Relaxed surfaces of FePd7 (Fm-3m)

Miller indices refer to the conventional cell with roughly a = 7.8 Å. A slab's termination, or an adsorbate's site, needn't be the most stable one. Unless it was free, the lattice is the bulk crystal's, which may come from another functional.

A (111) slab (3 Fe and 21 Pd atoms, net moment 17.9 μB), relaxed in r2SCAN with the first 8 atoms held:
24
Lattice="5.4962 0 0 -2.7481 4.7599 0 0 0 25.4991" pbc="T T F"
Pd 0 1.587 11.628
Pd 2.748 1.587 11.628
Pd -1.374 3.967 11.628
Pd 1.374 3.967 11.628
Pd 1.374 0.793 13.871
Pd 4.122 0.793 13.871
Fe 0 3.173 13.871
Pd 2.748 3.173 13.871
Pd 0 3.173 7.128
Pd 1.357 0.783 7.179
Pd 4.139 0.783 7.179
Pd 2.748 3.193 7.179
Fe 0 0 9.3
Pd -1.373 2.38 9.397
Pd 1.373 2.38 9.397
Pd 0 4.759 9.397
Pd 0 0 16.135
Pd -1.368 2.383 16.119
Pd 1.368 2.383 16.119
Pd 0 4.753 16.119
Fe 2.748 1.587 18.184
Pd 0 1.584 18.39
Pd -1.376 3.968 18.39
Pd 1.376 3.968 18.39

A (100) slab (3 Fe and 21 Pd atoms, net moment 17.6 μB), relaxed in r2SCAN with the first 8 atoms held:
24
Lattice="5.4962 0 0 0 5.4962 0 0 0 23.996" pbc="T T F"
Pd 1.374 1.374 11.026
Pd 4.122 1.374 11.026
Pd 1.374 4.122 11.026
Pd 4.122 4.122 11.026
Fe 0 0 12.97
Pd 2.748 0 12.97
Pd 0 2.748 12.97
Pd 2.748 2.748 12.97
Pd 1.397 1.397 7.197
Pd 4.099 1.397 7.197
Pd 1.397 4.099 7.197
Pd 4.099 4.099 7.197
Fe 2.748 2.748 8.988
Pd 0 0 9.077
Pd 2.748 0 9.099
Pd 0 2.748 9.099
Pd 1.362 1.362 14.925
Pd 4.134 1.362 14.925
Pd 1.362 4.134 14.925
Pd 4.134 4.134 14.925
Fe 2.748 2.748 16.609
Pd 0 0 16.907
Pd 2.748 0 16.866
Pd 0 2.748 16.866

A (311) slab (5 Fe and 35 Pd atoms, net moment 29.9 μB), relaxed in r2SCAN with the first 16 atoms held:
40
Lattice="5.4962 0 0 -2.7481 9.1145 0 0 0 24.8262" pbc="T T F"
Pd 0 4.143 10.655
Fe 2.748 4.143 10.655
Pd -1.374 8.7 10.655
Pd 1.374 8.7 10.655
Pd 1.374 2.071 11.827
Pd 4.122 2.071 11.827
Pd 0 6.629 11.827
Pd 2.748 6.629 11.827
Fe 0 0 12.999
Pd 2.748 0 12.999
Pd -1.374 4.557 12.999
Pd 1.374 4.557 12.999
Pd 0 2.486 14.171
Pd 2.748 2.486 14.171
Pd -1.374 7.043 14.171
Pd 1.374 7.043 14.171
Pd 2.748 5.779 7.189
Pd 0 6.066 7.237
Pd 1.4 1.106 7.253
Pd 4.096 1.106 7.253
Pd 1.383 3.728 8.299
Pd 4.113 3.728 8.299
Pd 2.748 8.201 8.272
Fe 0 8.312 8.333
Pd 0 1.661 9.48
Pd 2.748 1.704 9.522
Pd -1.384 6.188 9.524
Pd 1.384 6.188 9.524
Pd 1.354 0.409 15.307
Pd 4.142 0.409 15.307
Pd 2.748 4.948 15.3
Fe 0 4.996 15.334
Pd 1.373 2.903 16.583
Pd 4.123 2.903 16.583
Pd 2.748 7.473 16.559
Pd 0 7.608 16.664
Fe 2.748 0.9 17.371
Pd -1.332 5.405 17.497
Pd 1.332 5.405 17.497
Pd 0 0.808 17.634

A (221) slab (8 Fe and 56 Pd atoms, net moment 48.1 μB), relaxed in r2SCAN with the first 28 atoms held:
64
Lattice="5.4962 0 0 0 16.4887 0 0 0 24.6438" pbc="T T F"
Pd 0 4.58 10.379
Fe 2.748 4.58 10.379
Pd 0 12.825 10.379
Pd 2.748 12.825 10.379
Pd 1.374 6.87 11.026
Pd 4.122 6.87 11.026
Pd 1.374 15.115 11.026
Pd 4.122 15.115 11.026
Pd 0 0.916 11.674
Pd 2.748 0.916 11.674
Fe 0 9.16 11.674
Pd 2.748 9.16 11.674
Pd 1.374 3.206 12.322
Pd 4.122 3.206 12.322
Pd 1.374 11.45 12.322
Pd 4.122 11.45 12.322
Pd 0 5.496 12.97
Pd 2.748 5.496 12.97
Pd 0 13.741 12.97
Fe 2.748 13.741 12.97
Pd 1.374 7.786 13.617
Pd 4.122 7.786 13.617
Pd 1.374 16.031 13.617
Pd 4.122 16.031 13.617
Fe 0 1.832 14.265
Pd 2.748 1.832 14.265
Pd 0 10.076 14.265
Pd 2.748 10.076 14.265
Pd 1.341 1.312 7.283
Pd 4.155 1.312 7.283
Pd 0 3.668 7.786
Pd 0 11.961 7.849
Pd 2.748 3.675 7.866
Fe 2.748 12.03 8.078
Pd 1.361 14.245 8.385
Pd 4.135 14.245 8.385
Pd 1.394 5.923 8.476
Pd 4.102 5.923 8.476
Pd 2.748 8.226 9.045
Fe 0 0 9.07
Pd 0 8.253 9.135
Pd 2.748 16.44 9.083
Pd 1.383 10.5 9.655
Pd 4.114 10.5 9.655
Pd 1.375 2.282 9.76
Pd 4.121 2.282 9.76
Pd 1.385 12.385 14.879
Pd 4.111 12.385 14.879
Pd 1.397 4.236 14.971
Pd 4.099 4.236 14.971
Fe 2.748 6.474 15.406
Pd 0 6.435 15.604
Pd 0 14.672 15.646
Pd 2.748 14.655 15.562
Pd 1.36 0.448 16.18
Pd 4.136 0.448 16.18
Pd 1.378 8.672 16.225
Pd 4.118 8.672 16.225
Pd 0 2.709 16.644
Fe 0 11.028 16.663
Pd 2.748 2.714 16.776
Pd 2.748 10.886 16.856
Pd 1.35 13.086 17.439
Pd 4.147 13.086 17.439

A (211) slab (7 Fe and 49 Pd atoms, net moment 41.8 μB), relaxed in r2SCAN with the first 20 atoms held:
56
Lattice="5.4962 0 0 0 13.4629 0 0 0 25.3864" pbc="T T F"
Fe 0 0 11.107
Pd 2.748 0 11.107
Pd 0 6.731 11.107
Pd 2.748 6.731 11.107
Pd 1.374 4.488 11.9
Pd 4.122 4.488 11.9
Pd 1.374 11.219 11.9
Pd 4.122 11.219 11.9
Pd 0 2.244 12.693
Pd 2.748 2.244 12.693
Pd 0 8.975 12.693
Fe 2.748 8.975 12.693
Pd 1.374 0 13.486
Pd 4.122 0 13.486
Pd 1.374 6.731 13.486
Pd 4.122 6.731 13.486
Fe 0 4.488 14.28
Pd 2.748 4.488 14.28
Pd 0 11.219 14.28
Pd 2.748 11.219 14.28
Pd 1.4 4.428 7.303
Pd 4.096 4.428 7.303
Pd 0 2.184 7.961
Pd 2.748 2.193 7.981
Pd 2.748 8.981 7.99
Fe 0 8.855 8.246
Pd 1.376 6.734 8.657
Pd 4.12 6.734 8.657
Pd 1.341 13.425 8.8
Pd 4.156 13.425 8.8
Pd 0 11.136 9.381
Fe 2.748 4.423 9.494
Pd 2.748 11.222 9.457
Pd 0 4.5 9.566
Pd 1.375 2.238 10.337
Pd 4.121 2.238 10.337
Pd 1.393 8.979 10.348
Pd 4.103 8.979 10.348
Pd 1.368 2.259 15.041
Pd 4.128 2.259 15.041
Pd 1.38 8.982 15.068
Pd 4.116 8.982 15.068
Pd 0 6.678 15.816
Pd 0 0.02 15.924
Pd 2.748 6.721 15.859
Fe 2.748 13.449 15.854
Pd 1.363 4.474 16.668
Pd 4.133 4.474 16.668
Pd 1.369 11.277 16.668
Pd 4.127 11.277 16.668
Pd 2.748 2.003 17.323
Fe 0 8.934 17.256
Pd 0 2.242 17.398
Pd 2.748 9.095 17.446
Pd 1.35 6.93 18.141
Pd 4.146 6.93 18.141

A (221) slab (8 Fe and 56 Pd atoms, net moment 48.3 μB), relaxed in r2SCAN with the first 24 atoms held:
64
Lattice="5.4962 0 0 0 16.4887 0 0 0 23.996" pbc="T T F"
Pd 1.374 3.206 10.379
Pd 4.122 3.206 10.379
Pd 1.374 11.45 10.379
Pd 4.122 11.45 10.379
Pd 0 5.496 11.026
Pd 2.748 5.496 11.026
Pd 0 13.741 11.026
Fe 2.748 13.741 11.026
Pd 1.374 7.786 11.674
Pd 4.122 7.786 11.674
Pd 1.374 16.031 11.674
Pd 4.122 16.031 11.674
Fe 0 1.832 12.322
Pd 2.748 1.832 12.322
Pd 0 10.076 12.322
Pd 2.748 10.076 12.322
Pd 1.374 4.122 12.97
Pd 4.122 4.122 12.97
Pd 1.374 12.367 12.97
Pd 4.122 12.367 12.97
Pd 0 6.412 13.617
Fe 2.748 6.412 13.617
Pd 0 14.657 13.617
Pd 2.748 14.657 13.617
Pd 2.748 0.055 7.191
Pd 2.748 8.294 7.226
Pd 0 8.297 7.341
Fe 0 0.129 7.442
Pd 1.384 2.33 7.765
Pd 4.112 2.33 7.765
Pd 1.364 10.565 7.832
Pd 4.132 10.565 7.832
Pd 0 4.559 8.39
Pd 0 12.834 8.4
Pd 2.748 12.863 8.499
Fe 2.748 4.537 8.598
Pd 1.393 6.76 9.019
Pd 4.103 6.76 9.019
Pd 1.363 15.098 9.009
Pd 4.133 15.098 9.009
Pd 2.748 0.907 9.729
Pd 2.748 9.125 9.749
Fe 0 9.211 9.686
Pd 0 0.928 9.762
Pd 1.362 0.49 14.232
Pd 4.134 0.49 14.232
Pd 1.373 8.72 14.234
Pd 4.123 8.72 14.234
Pd 0 2.776 14.924
Fe 0 11.017 14.937
Pd 2.748 11.054 14.918
Pd 2.748 2.792 15.005
Pd 1.393 5.092 15.534
Pd 4.103 5.092 15.534
Pd 1.368 13.26 15.594
Pd 4.128 13.26 15.594
Fe 2.748 15.623 16.013
Pd 2.748 7.336 16.129
Pd 0 7.342 16.21
Pd 0 15.481 16.202
Pd 1.341 9.693 16.712
Pd 4.155 9.693 16.712
Pd 1.398 1.194 16.789
Pd 4.098 1.194 16.789

A (211) slab (7 Fe and 49 Pd atoms, net moment 42 μB), relaxed in r2SCAN with the first 24 atoms held:
56
Lattice="5.4962 0 0 0 13.4629 0 0 0 24.593" pbc="T T F"
Fe 0 4.488 10.313
Pd 2.748 4.488 10.313
Pd 0 11.219 10.313
Pd 2.748 11.219 10.313
Pd 1.374 2.244 11.107
Pd 4.122 2.244 11.107
Pd 1.374 8.975 11.107
Pd 4.122 8.975 11.107
Pd 0 0 11.9
Fe 2.748 0 11.9
Pd 0 6.731 11.9
Pd 2.748 6.731 11.9
Pd 1.374 4.488 12.693
Pd 4.122 4.488 12.693
Pd 1.374 11.219 12.693
Pd 4.122 11.219 12.693
Pd 0 2.244 13.486
Pd 2.748 2.244 13.486
Fe 0 8.975 13.486
Pd 2.748 8.975 13.486
Pd 1.374 0 14.28
Pd 4.122 0 14.28
Pd 1.374 6.731 14.28
Pd 4.122 6.731 14.28
Pd 0 6.7 7.205
Pd 2.748 13.405 7.213
Pd 2.748 6.954 7.274
Fe 0 13.332 7.467
Pd 1.381 11.149 7.92
Pd 4.115 11.149 7.92
Pd 1.345 4.479 8.018
Pd 4.151 4.479 8.018
Pd 0 2.169 8.578
Pd 2.748 2.253 8.646
Pd 0 8.951 8.657
Fe 2.748 8.967 8.755
Pd 1.393 0.01 9.552
Pd 4.103 0.01 9.552
Pd 1.37 6.731 9.56
Pd 4.126 6.731 9.56
Pd 0 4.465 15.032
Pd 0 11.169 15.022
Fe 2.748 4.517 15.112
Pd 2.748 11.213 15.067
Pd 1.36 2.219 15.929
Pd 4.137 2.219 15.929
Pd 1.356 8.978 15.884
Pd 4.14 8.978 15.884
Fe 0 13.411 16.484
Pd 2.748 6.744 16.638
Pd 2.748 0.068 16.675
Pd 0 6.756 16.663
Pd 1.398 4.511 17.3
Pd 4.099 4.511 17.3
Pd 1.346 11.384 17.362
Pd 4.15 11.384 17.362
